Relaxed surfaces of MgAl2O4 (Fd-3m)

Miller indices refer to the conventional cell with roughly a = 8.1 Å. A slab's termination, or an adsorbate's site, needn't be the most stable one. Unless it was free, the lattice is the bulk crystal's, which may come from another functional.

A (100) slab with H added as an adsorbate (Al16HMg8O32, net moment 1 μB), relaxed in r2SCAN with the first 29 atoms held:
57
Lattice="8.0846 0 0 0 8.0846 0 0 0 22.4046" pbc="T T F"
Mg 1.737 7.777 6.571
O 1.808 1.95 6.763
O 0.193 3.802 6.787
O 5.834 6.249 6.788
O 3.988 7.87 6.764
O 7.935 0.085 6.935
O 2.127 5.896 6.913
O 6.162 1.802 7.013
Al 8.029 2.027 7.031
Al 1.989 3.93 7.016
O 3.839 4.123 7.018
Al 4.056 5.993 7.024
Al 5.943 8.043 7.023
Mg 7.057 5.026 7.682
Mg 3.226 1.203 7.861
O 1.916 7.95 8.831
O 6.145 0.095 8.872
O 7.937 1.856 8.877
Al 6.064 2.031 8.907
Al 4.055 4.041 8.918
O 2.118 4.117 8.856
O 3.887 5.918 8.859
Al 1.994 6.015 8.928
Al 8.061 8.024 8.876
O 5.972 3.93 9.024
O 0.1 6.129 8.975
O 4.209 2.165 9.115
Mg 0.954 3.039 9.923
Mg 4.997 7.058 9.927
Al 2.01 0.009 10.827
O 1.924 6.208 10.804
O 0.143 7.981 10.784
O 5.962 2.141 10.894
O 4.146 3.955 10.879
Al 6.056 4.047 10.93
Al 8.079 6.077 10.939
O 3.881 0.136 10.997
O 2.134 1.889 10.984
Al 4.074 2.063 10.973
O 7.951 4.178 10.995
O 6.17 5.951 10.983
Mg 7.13 1.015 12.048
Mg 3.031 5.114 12.073
Al 1.945 2.147 12.809
Al 0.056 4.07 12.834
O 7.949 5.952 12.84
Al 6.071 6.142 12.826
Al 4.148 8.031 12.819
O 2.117 0.121 12.882
O 3.858 1.86 12.922
O 6.185 4.187 12.916
O 1.883 3.926 13.03
O 5.93 7.97 13.02
O 0.162 2.224 13.053
O 4.229 6.25 13.063
H 1.49 7.582 13.288
Mg 5.062 3.03 14.058

A (100) slab with H added as an adsorbate (Al16HMg8O32, net moment 1 μB), relaxed in r2SCAN with the first 29 atoms held:
57
Lattice="8.0846 0 0 0 8.0846 0 0 0 22.4046" pbc="T T F"
Mg 1.737 7.777 6.571
O 1.808 1.95 6.763
O 0.193 3.802 6.787
O 5.834 6.249 6.788
O 3.988 7.87 6.764
O 7.935 0.085 6.935
O 2.127 5.896 6.913
O 6.162 1.802 7.013
Al 8.029 2.027 7.031
Al 1.989 3.93 7.016
O 3.839 4.123 7.018
Al 4.056 5.993 7.024
Al 5.943 8.043 7.023
Mg 7.057 5.026 7.682
Mg 3.226 1.203 7.861
O 1.916 7.95 8.831
O 6.145 0.095 8.872
O 7.937 1.856 8.877
Al 6.064 2.031 8.907
Al 4.055 4.041 8.918
O 2.118 4.117 8.856
O 3.887 5.918 8.859
Al 1.994 6.015 8.928
Al 8.061 8.024 8.876
O 5.972 3.93 9.024
O 0.1 6.129 8.975
O 4.209 2.165 9.115
Mg 0.954 3.039 9.923
Mg 4.997 7.058 9.927
O 1.916 6.194 10.808
O 0.118 7.965 10.805
O 5.967 2.138 10.902
O 4.151 3.967 10.868
Al 6.054 4.034 10.92
Al 0.002 6.075 10.936
Al 1.992 0.006 10.974
O 3.902 0.115 11.006
O 2.146 1.917 10.98
Al 4.069 2.066 10.97
O 7.941 4.177 10.998
O 6.131 5.945 11.02
Mg 2.935 5.024 11.991
Mg 7.091 0.953 12.09
Al 4.026 0.058 12.829
Al 1.918 2.05 12.83
Al 0.063 4.041 12.834
O 7.961 5.912 12.833
Al 6.157 6.11 12.839
O 2.192 0.206 12.878
O 3.959 1.941 12.9
O 6.162 4.216 12.95
O 0.104 2.219 13.046
O 1.88 3.864 13.073
O 5.813 7.876 13.06
O 4.089 6.172 13.187
Mg 5.111 3.009 14.073
H 3.773 5.91 14.065
